Relaxed structures: I222 Ag2BaSnSe4(001) on P3221 SiO2(10-11)

2 cells of Ag2BaSnSe4(001) on 3 of SiO2(10-11), with [1-10] along [1-10-1]; the film is strained by −2.2% and −4.2% in the plane and +4.4% along its normal. The learned potential PET-MAD placed the film on the substrate, for up to three pairs of terminations. DFT then relaxed up to 6 Å on each side of the interface, with the rest of the substrate held and the rest of the film rigid, and the same atoms of each slab alone.

The interface (24 Ag, 12 Ba, 108 O, 48 Se, 54 Si and 12 Sn atoms), relaxed in r2SCAN+rVV10:
258
Lattice="-7.311 -6.8404 0 7.311 -6.8404 0 0 0 60.48" pbc="T T F"
O -4.094 -6.699 7.769
O 0.78 -6.699 7.769
O 5.654 -6.699 7.769
O -1.694 -8.196 7.916
O 3.18 -8.196 7.916
O 0.743 -1.355 7.916
Si -2.732 -6.988 8.379
Si 2.142 -6.988 8.379
Si 7.016 -6.988 8.379
O -3.172 -10.364 8.501
O 1.702 -10.364 8.501
O -0.735 -3.524 8.501
Si -1.994 -9.377 8.959
Si 2.88 -9.377 8.959
Si 0.443 -2.537 8.959
O 0.51 -12.634 9.113
O -1.927 -5.794 9.113
O 2.947 -5.794 9.113
Si 0.67 -11.102 9.506
O -0.741 -10.239 9.523
Si -1.767 -4.262 9.506
Si 3.107 -4.262 9.506
O -3.178 -3.399 9.523
O 1.696 -3.399 9.523
O -2.891 -8.199 9.958
O 1.983 -8.199 9.958
O -0.454 -1.358 9.958
O 1.455 -11.072 10.956
O -0.982 -4.232 10.956
O 3.892 -4.232 10.956
Si -3.702 -7.757 11.348
Si 1.172 -7.757 11.348
Si 6.046 -7.757 11.348
O -3.898 -6.143 11.327
O 0.976 -6.143 11.327
O 5.85 -6.143 11.327
O -5.158 -8.42 11.549
O -0.284 -8.42 11.549
O 4.59 -8.42 11.549
Si -4.792 -4.936 11.966
Si 0.082 -4.936 11.966
Si 4.956 -4.936 11.966
O -1.33 -10.636 12.545
O -2.744 -8.309 12.524
O 2.13 -8.309 12.524
O -3.767 -3.795 12.545
O 1.107 -3.795 12.545
O -0.307 -1.468 12.524
Si -1.305 -9.024 12.671
Si 3.569 -9.024 12.671
Si 1.132 -2.183 12.671
O -5.636 -5.576 13.181
O -0.762 -5.576 13.181
O 4.112 -5.576 13.181
O -0.762 -8.64 14.14
O 4.112 -8.64 14.14
O 1.675 -1.8 14.14
Si 1.132 -12.033 14.65
Si -1.305 -5.192 14.65
Si 3.569 -5.192 14.65
O -0.345 -12.648 14.845
O 1.107 -10.421 14.776
O -2.782 -5.807 14.845
O 2.092 -5.807 14.845
O -1.33 -3.581 14.776
O 3.544 -3.581 14.776
Si -4.701 -9.226 15.321
Si 0.173 -9.226 15.321
Si -2.264 -2.385 15.321
O -5.219 -5.804 15.798
O -0.345 -5.804 15.798
O 4.529 -5.804 15.798
O -3.767 -8.031 15.866
O 1.107 -8.031 15.866
O 5.981 -8.031 15.866
Si -3.742 -6.419 15.993
Si 1.132 -6.419 15.993
Si 6.006 -6.419 15.993
O -0.762 -9.812 16.503
O 4.112 -9.812 16.503
O 1.675 -2.971 16.503
O -0.762 -12.876 17.461
O -3.199 -6.035 17.461
O 1.675 -6.035 17.461
Si -1.305 -9.428 17.971
Si 3.569 -9.428 17.971
Si 1.132 -2.588 17.971
O -6.204 -7.816 18.098
O -1.33 -7.816 18.098
O 3.544 -7.816 18.098
O -2.782 -10.043 18.166
O 2.092 -10.043 18.166
O -0.345 -3.202 18.166
Si 0.173 -13.462 18.643
Si -2.264 -6.621 18.643
Si 2.61 -6.621 18.643
O -0.345 -10.04 19.119
O -2.782 -3.2 19.119
O 2.092 -3.2 19.119
O 1.107 -12.267 19.188
O -1.33 -5.426 19.188
O 3.544 -5.426 19.188
Si 1.132 -10.655 19.314
Si -1.305 -3.814 19.314
Si 3.569 -3.814 19.314
O -3.199 -7.207 19.824
O 1.675 -7.207 19.824
O 6.549 -7.207 19.824
O -3.199 -10.271 20.783
O 1.675 -10.271 20.783
O -0.762 -3.431 20.783
Si -3.688 -6.838 21.319
Si 1.162 -6.791 21.3
Si 6.05 -6.835 21.319
O -3.72 -5.22 21.386
O 1.146 -5.174 21.397
O -1.367 -12.068 21.466
O 4.607 -7.506 21.543
O -5.149 -7.459 21.567
O -0.301 -7.364 21.627
Si 2.635 -10.886 21.922
Si -2.249 -10.818 21.973
Si 0.194 -4.001 21.952
O -1.258 -9.638 22.419
O 2.163 -7.389 22.396
O 3.562 -9.699 22.487
O -2.728 -7.416 22.481
O 1.111 -2.818 22.538
O -0.261 -0.561 22.45
Si 3.577 -8.09 22.641
Si -1.265 -8.052 22.736
Si 1.191 -1.21 22.717
O 1.678 -11.515 23.07
O -0.756 -4.611 23.126
O 4.144 -4.422 23.236
O -5.597 -7.73 24.208
O 4.003 -7.739 24.152
O -0.856 -7.836 24.281
O 1.319 -9.273 24.355
Si 1.16 -10.867 24.45
Si -1.311 -4.142 24.556
Si 3.68 -4.006 24.721
O -1.274 -2.533 24.673
O -0.37 -11.247 24.785
O -2.791 -4.721 24.827
O -3.564 -9.255 24.966
O 2.153 -4.45 24.97
Si 0.428 -8.211 25.243
Si 5.173 -8.091 25.192
O 6.215 -6.846 25.181
O 1.265 -6.811 25.265
Si -4.694 -8.182 25.494
O 2.026 -11.502 25.657
O -0.344 -4.678 25.749
Si -1.176 -12.203 25.797
O 4.608 -4.787 25.828
Si -3.828 -5.267 25.942
Si 1.148 -5.337 25.863
O -3.844 -6.859 25.962
O 0.234 -8.783 26.699
O 4.715 -8.367 26.696
O 1.772 -1.932 26.714
Ag 3.316 -7.03 27.588
Se -0.325 -12.401 27.901
Se -3.394 -4.248 27.949
Ba -0.392 -2.33 27.91
Se 1.487 -5.334 28.085
Ag 3.184 -3.193 28.101
Se -2.094 -8.242 28.442
Ba 0.935 -9.293 28.997
Sn 4.785 -5.125 29.395
Sn -2.605 -6.046 29.565
Se 3.515 -7.205 30.553
Ag -3.031 -9.308 30.675
Se -0.991 -4.512 30.812
Se -4.311 -7.089 31.131
Ag -2.436 -2.428 31.124
Se -0.994 -11.075 31.294
Ag 1.289 -5.921 32.011
Ag 1.032 -12.524 32.092
Se 2.656 -10.546 32.108
Se -0.35 -7.812 32.181
Se -0.371 -0.99 32.168
Se 2.659 -3.823 32.251
Sn 1.132 -9.22 33.649
Sn 1.132 -2.379 33.649
Ba -2.522 -5.802 33.657
Ba 4.789 -5.802 33.657
Se -0.364 -10.594 35.148
Se -4.68 -7.848 35.147
Se 2.631 -7.848 35.147
Se -0.364 -3.754 35.148
Ag -6.176 -5.8 35.16
Ag 1.135 -5.8 35.16
Ag -2.527 -9.22 36.502
Se -1.024 -7.185 36.522
Se 6.288 -7.185 36.522
Se -4.024 -4.421 36.52
Se 3.287 -4.421 36.52
Ag -2.527 -2.38 36.502
Ba 1.134 -9.222 38.016
Sn -2.524 -5.8 38.009
Sn 4.787 -5.8 38.009
Ba 1.134 -2.382 38.016
Se -1.025 -11.268 39.506
Ag -2.521 -9.22 39.519
Se -4.02 -7.174 39.507
Se 3.291 -7.174 39.507
Se -1.025 -4.428 39.506
Ag -2.521 -2.38 39.519
Se 2.632 -10.605 40.881
Se -0.368 -7.841 40.879
Ag -6.183 -5.8 40.861
Ag 1.128 -5.8 40.861
Se 2.632 -3.765 40.881
Se -0.368 -1 40.879
Sn 1.132 -9.22 42.368
Ba -2.522 -5.802 42.376
Ba 4.789 -5.802 42.376
Sn 1.132 -2.379 42.368
Se -0.364 -10.594 43.867
Se -4.68 -7.848 43.865
Se 2.631 -7.848 43.865
Ag -6.176 -5.8 43.879
Ag 1.135 -5.8 43.879
Se -0.364 -3.754 43.867
Ag -2.527 -9.22 45.221
Se -1.024 -7.185 45.241
Se 6.288 -7.185 45.241
Se -4.024 -4.421 45.238
Se 3.287 -4.421 45.238
Ag -2.527 -2.38 45.221
Ba 1.134 -9.222 46.735
Sn -2.524 -5.8 46.727
Sn 4.787 -5.8 46.727
Ba 1.134 -2.382 46.735
Se -1.012 -11.264 48.206
Se -4.036 -7.174 48.204
Se 3.275 -7.174 48.204
Se -1.012 -4.424 48.206
Ag -2.522 -9.217 48.262
Ag -2.522 -2.377 48.262
Ag -6.184 -5.797 49.52
Ag 1.127 -5.796 49.52
Se 2.612 -10.553 49.654
Se -0.343 -7.891 49.653
Se 2.612 -3.712 49.654
Se -0.343 -1.051 49.653
Ba -2.521 -5.803 50.914
Ba 4.79 -5.803 50.914
Sn 1.133 -9.221 51.265
Sn 1.133 -2.381 51.265
Ag -6.173 -5.803 52.501
Ag 1.138 -5.803 52.501
Se -0.4 -10.699 52.63
Se -4.641 -7.752 52.642
Se 2.67 -7.752 52.642
Se -0.4 -3.859 52.63

The strained slab of I222 Ag2BaSnSe4(001) alone (24 Ag, 12 Ba, 48 Se and 12 Sn atoms), relaxed in r2SCAN+rVV10:
96
Lattice="-7.311 -6.8404 0 7.311 -6.8404 0 0 0 38.4" pbc="T T F"
Se -4.196 -4.285 6.747
Se 3.116 -4.286 6.747
Se -1.127 -7.235 6.751
Se 6.186 -7.235 6.752
Ag -2.661 -9.18 6.912
Ag 4.65 -9.179 6.912
Sn -2.662 -5.759 8.115
Sn 4.651 -5.759 8.115
Ba 0.997 -9.18 8.466
Ba 0.998 -2.34 8.466
Se -1.189 -11.26 9.715
Se -4.135 -7.094 9.717
Se 3.178 -7.095 9.717
Se -1.187 -4.422 9.714
Ag -2.661 -9.176 9.886
Ag 4.651 -9.179 9.886
Ag 0.99 -12.595 11.093
Ag 0.994 -5.756 11.093
Se 2.508 -10.557 11.194
Se -0.518 -7.799 11.191
Se 2.509 -3.716 11.194
Se -0.518 -0.96 11.191
Sn 0.995 -9.177 12.659
Ba -2.659 -5.759 12.666
Ba 4.652 -5.759 12.666
Sn 0.995 -2.336 12.659
Ag 0.997 -12.597 14.17
Se -0.502 -10.551 14.158
Se -4.818 -7.805 14.156
Se 2.494 -7.805 14.156
Ag 0.997 -5.757 14.17
Se -0.502 -3.711 14.158
Ag -2.664 -9.177 15.511
Ag 4.647 -9.177 15.511
Se -1.161 -7.142 15.531
Se 6.15 -7.142 15.531
Se -4.161 -4.378 15.529
Se 3.15 -4.378 15.529
Ba 0.996 -9.179 17.026
Sn -2.661 -5.756 17.018
Sn 4.65 -5.756 17.018
Ba 0.996 -2.339 17.026
Se -1.162 -11.225 18.515
Ag -2.658 -9.177 18.529
Ag 4.653 -9.177 18.529
Se -4.157 -7.131 18.517
Se 3.154 -7.131 18.517
Se -1.162 -4.385 18.515
Ag 0.991 -12.598 19.871
Se 2.495 -10.562 19.891
Se -0.506 -7.798 19.888
Ag 0.991 -5.757 19.871
Se 2.495 -3.722 19.891
Se -0.505 -0.957 19.888
Sn 0.995 -9.177 21.378
Ba -2.659 -5.759 21.385
Ba 4.652 -5.759 21.385
Sn 0.995 -2.336 21.378
Ag 0.997 -12.597 22.888
Se -0.502 -10.551 22.876
Se -4.818 -7.805 22.875
Se 2.494 -7.805 22.875
Ag 0.997 -5.757 22.888
Se -0.502 -3.711 22.876
Ag -2.664 -9.177 24.23
Ag 4.647 -9.177 24.23
Se -4.161 -4.378 24.248
Se 3.15 -4.378 24.248
Se -1.161 -7.142 24.25
Se 6.15 -7.142 24.25
Ba 0.996 -9.179 25.744
Sn -2.661 -5.756 25.737
Sn 4.65 -5.756 25.737
Ba 0.996 -2.339 25.744
Se -1.149 -11.221 27.215
Se -4.173 -7.131 27.214
Se 3.138 -7.131 27.214
Se -1.149 -4.38 27.215
Ag -2.659 -9.174 27.272
Ag 4.652 -9.174 27.272
Ag 0.99 -12.594 28.529
Ag 0.99 -5.753 28.529
Se 2.474 -10.51 28.663
Se -0.48 -7.848 28.663
Se 2.474 -3.669 28.663
Se -0.48 -1.008 28.663
Ba -2.658 -5.76 29.924
Ba 4.653 -5.76 29.924
Sn 0.996 -9.178 30.274
Sn 0.996 -2.337 30.274
Ag 1.001 -12.601 31.51
Ag 1.001 -5.76 31.51
Se -0.537 -10.656 31.64
Se -0.537 -3.816 31.64
Se -4.778 -7.709 31.651
Se 2.533 -7.709 31.651

The interface (24 Ag, 12 Ba, 108 O, 48 Se, 54 Si and 12 Sn atoms), relaxed in r2SCAN+rVV10:
258
Lattice="-7.311 -6.8404 0 7.311 -6.8404 0 0 0 60.48" pbc="T T F"
O -0.618 -11.086 7.028
O -3.055 -4.245 7.028
O 1.819 -4.245 7.028
Si -1.241 -10.576 8.321
Si -3.678 -3.736 8.321
Si 1.196 -3.736 8.321
O -1.223 -8.845 8.52
O 3.651 -8.845 8.52
O 1.214 -2.004 8.52
O -2.802 -10.886 8.709
O 2.072 -10.886 8.709
O -0.365 -4.046 8.709
Si -1.845 -7.809 9.483
Si 3.029 -7.809 9.483
Si 0.592 -0.969 9.483
O -6.16 -6.359 9.579
O -1.286 -6.359 9.579
O 3.588 -6.359 9.579
O -0.416 -11.012 9.717
O -2.853 -4.172 9.717
O 2.021 -4.172 9.717
Si 1.095 -11.535 9.77
Si -1.342 -4.695 9.77
Si 3.532 -4.695 9.77
O -3.141 -8.167 10.326
O 1.733 -8.167 10.326
O -0.704 -1.326 10.326
O 1.631 -11.27 11.278
O -0.806 -4.429 11.278
O 4.068 -4.429 11.278
Si -3.751 -7.775 11.8
Si 1.123 -7.775 11.8
Si 5.997 -7.775 11.8
O -5.261 -8.377 11.895
O -0.387 -8.377 11.895
O 4.487 -8.377 11.895
O -3.767 -6.181 11.903
O 1.107 -6.181 11.903
O 5.981 -6.181 11.903
Si -4.716 -4.979 12.429
Si 0.158 -4.979 12.429
Si 5.032 -4.979 12.429
O -2.799 -8.429 12.915
O 2.075 -8.429 12.915
O -0.362 -1.588 12.915
O -1.33 -10.636 12.974
O -3.767 -3.795 12.974
O 1.107 -3.795 12.974
Si -1.305 -9.024 13.101
Si 3.569 -9.024 13.101
Si 1.132 -2.183 13.101
O -5.636 -5.576 13.611
O -0.762 -5.576 13.611
O 4.112 -5.576 13.611
O -0.762 -8.64 14.569
O 4.112 -8.64 14.569
O 1.675 -1.8 14.569
Si 1.132 -12.033 15.079
Si -1.305 -5.192 15.079
Si 3.569 -5.192 15.079
O 1.107 -10.421 15.206
O -1.33 -3.581 15.206
O 3.544 -3.581 15.206
O -0.345 -12.648 15.274
O -2.782 -5.807 15.274
O 2.092 -5.807 15.274
Si -4.701 -9.226 15.751
Si 0.173 -9.226 15.751
Si -2.264 -2.385 15.751
O -5.219 -5.804 16.227
O -0.345 -5.804 16.227
O 4.529 -5.804 16.227
O -3.767 -8.031 16.296
O 1.107 -8.031 16.296
O 5.981 -8.031 16.296
Si -3.742 -6.419 16.422
Si 1.132 -6.419 16.422
Si 6.006 -6.419 16.422
O -0.762 -9.812 16.932
O 4.112 -9.812 16.932
O 1.675 -2.971 16.932
O -0.762 -12.876 17.891
O -3.199 -6.035 17.891
O 1.675 -6.035 17.891
Si -1.305 -9.428 18.401
Si 3.569 -9.428 18.401
Si 1.132 -2.588 18.401
O -6.204 -7.816 18.527
O -1.33 -7.816 18.527
O 3.544 -7.816 18.527
O -2.782 -10.043 18.596
O 2.092 -10.043 18.596
O -0.345 -3.202 18.596
Si 0.173 -13.462 19.072
Si -2.264 -6.621 19.072
Si 2.61 -6.621 19.072
O -0.345 -10.04 19.549
O -2.782 -3.2 19.549
O 2.092 -3.2 19.549
O 1.107 -12.267 19.617
O -1.33 -5.426 19.617
O 3.544 -5.426 19.617
Si 1.132 -10.655 19.744
Si -1.305 -3.814 19.744
Si 3.569 -3.814 19.744
O -3.199 -7.207 20.254
O 1.675 -7.207 20.254
O 6.549 -7.207 20.254
O -3.199 -10.271 21.212
O 1.675 -10.271 21.212
O -0.762 -3.431 21.212
O -0.39 -7.484 21.697
Si -3.747 -6.765 21.706
Si 1.053 -6.805 21.684
Si 6.01 -6.791 21.723
O -3.662 -5.148 21.723
O -1.286 -12.021 21.796
O 4.458 -7.293 21.932
O -5.233 -7.306 21.975
O 1.033 -5.234 21.976
Si 2.691 -10.846 22.324
Si -2.228 -10.845 22.375
Si 0.147 -3.937 22.459
O 3.588 -9.602 22.831
O -2.767 -7.36 22.84
O 1.17 -2.758 22.832
O -1.301 -9.62 22.852
Si -1.322 -8.023 22.923
O -0.377 -0.611 22.866
O 1.955 -7.488 23.048
Si 3.639 -8.03 23.105
Si 1.137 -1.161 23.115
O 1.8 -11.496 23.474
O 4.181 -4.567 23.574
O -0.798 -4.345 23.691
O -0.519 -7.537 24.236
Si 0.998 -7.822 24.647
O -5.687 -7.695 24.605
O 4.16 -7.671 24.558
O -0.353 -11.475 24.924
Si 1.175 -10.99 24.88
O 1.334 -9.35 24.861
O -3.558 -9.198 24.972
Si 3.7 -3.972 25.01
O 2.187 -4.445 25.227
Si -1.192 -3.986 25.244
O -1.147 -2.363 25.391
O -2.696 -4.426 25.551
Si -4.505 -8.069 25.7
O 1.469 -6.818 25.741
O -3.577 -6.766 25.838
Si 5.148 -8.019 25.858
O 2.069 -11.566 26.053
O 6.034 -6.738 26.22
O -0.17 -4.75 26.222
O 4.662 -4.527 26.177
Si -1.11 -11.947 26.325
Si 1.366 -5.28 26.365
Si -3.755 -5.275 26.465
Se 3.672 -8.621 27.444
O -0.314 -11.404 27.545
Se 1.955 -1.833 27.676
O 1.953 -5.251 27.817
O -3.731 -5.138 28.034
Ag 3.619 -3.664 28.402
Se -0.869 -7.354 28.498
Ag -1.809 -4.989 29.129
Ba 1.38 -11.392 29.291
Sn 4.781 -7.858 29.634
Se 5.096 -5.298 29.788
Sn -2.601 -8.476 29.901
Ba 1.312 -5.514 30.21
Se -1.087 -3.001 30.587
Se -4.253 -7.01 31.197
Se 2.966 -7.968 31.398
Se -1.377 -9.822 31.686
Ag -2.794 -4.781 31.8
Ag 1 -1.692 32.047
Ag 4.41 -5.359 32.375
Se 2.223 -10.654 32.9
Ag 0.66 -8.571 32.856
Se -0.797 -6.433 32.851
Se 2.322 -3.831 32.943
Se 6.598 -6.753 33.008
Sn 0.747 -12.047 34.388
Ba -2.91 -8.63 34.396
Ba 4.401 -8.63 34.396
Sn 0.747 -5.207 34.388
Se -0.751 -10.675 35.886
Ag 0.745 -8.627 35.899
Se -5.067 -6.581 35.887
Se 2.244 -6.581 35.887
Se -0.751 -3.835 35.886
Ag 0.745 -1.787 35.899
Ag -2.905 -5.208 37.241
Ag 4.406 -5.208 37.241
Se 2.903 -10.013 37.261
Se -1.408 -7.248 37.258
Se 5.903 -7.248 37.258
Se 2.903 -3.172 37.261
Sn -2.908 -8.627 38.748
Sn 4.403 -8.627 38.748
Ba 0.746 -12.05 38.755
Ba 0.746 -5.209 38.755
Se -1.412 -10.001 40.246
Se -4.407 -7.255 40.245
Se 2.904 -7.255 40.245
Se -1.412 -3.161 40.246
Ag -2.911 -5.207 40.258
Ag 4.4 -5.207 40.258
Se 2.248 -10.668 41.618
Ag 0.751 -8.628 41.6
Se -0.753 -6.592 41.62
Se 6.558 -6.592 41.62
Se 2.248 -3.828 41.618
Ag 0.751 -1.787 41.6
Sn 0.747 -12.047 43.107
Ba -2.91 -8.63 43.114
Ba 4.401 -8.63 43.114
Sn 0.747 -5.207 43.107
Se -0.751 -10.675 44.604
Ag 0.745 -8.627 44.618
Se -5.067 -6.581 44.606
Se 2.244 -6.581 44.606
Se -0.751 -3.835 44.604
Ag 0.745 -1.787 44.618
Se 2.903 -10.013 45.98
Se -1.408 -7.248 45.977
Se 5.903 -7.248 45.977
Ag -2.905 -5.208 45.96
Ag 4.406 -5.208 45.96
Se 2.903 -3.172 45.98
Ba 0.746 -12.05 47.474
Sn -2.908 -8.627 47.466
Sn 4.403 -8.627 47.466
Ba 0.746 -5.209 47.474
Se -1.396 -10.001 48.943
Se -4.42 -7.251 48.944
Se 2.891 -7.251 48.944
Se -1.396 -3.161 48.943
Ag -2.91 -5.204 49.001
Ag 4.401 -5.204 49.001
Ag 0.752 -8.624 50.259
Ag 0.752 -1.784 50.259
Se 2.222 -10.719 50.392
Se -0.732 -6.54 50.392
Se 6.579 -6.54 50.392
Se 2.222 -3.878 50.392
Ba -2.911 -8.631 51.653
Ba 4.4 -8.631 51.653
Sn 0.746 -12.048 52.004
Sn 0.746 -5.208 52.004
Ag 0.741 -8.631 53.24
Ag 0.741 -1.79 53.24
Se -0.791 -10.58 53.381
Se -5.032 -6.686 53.369
Se 2.279 -6.686 53.369
Se -0.791 -3.739 53.381
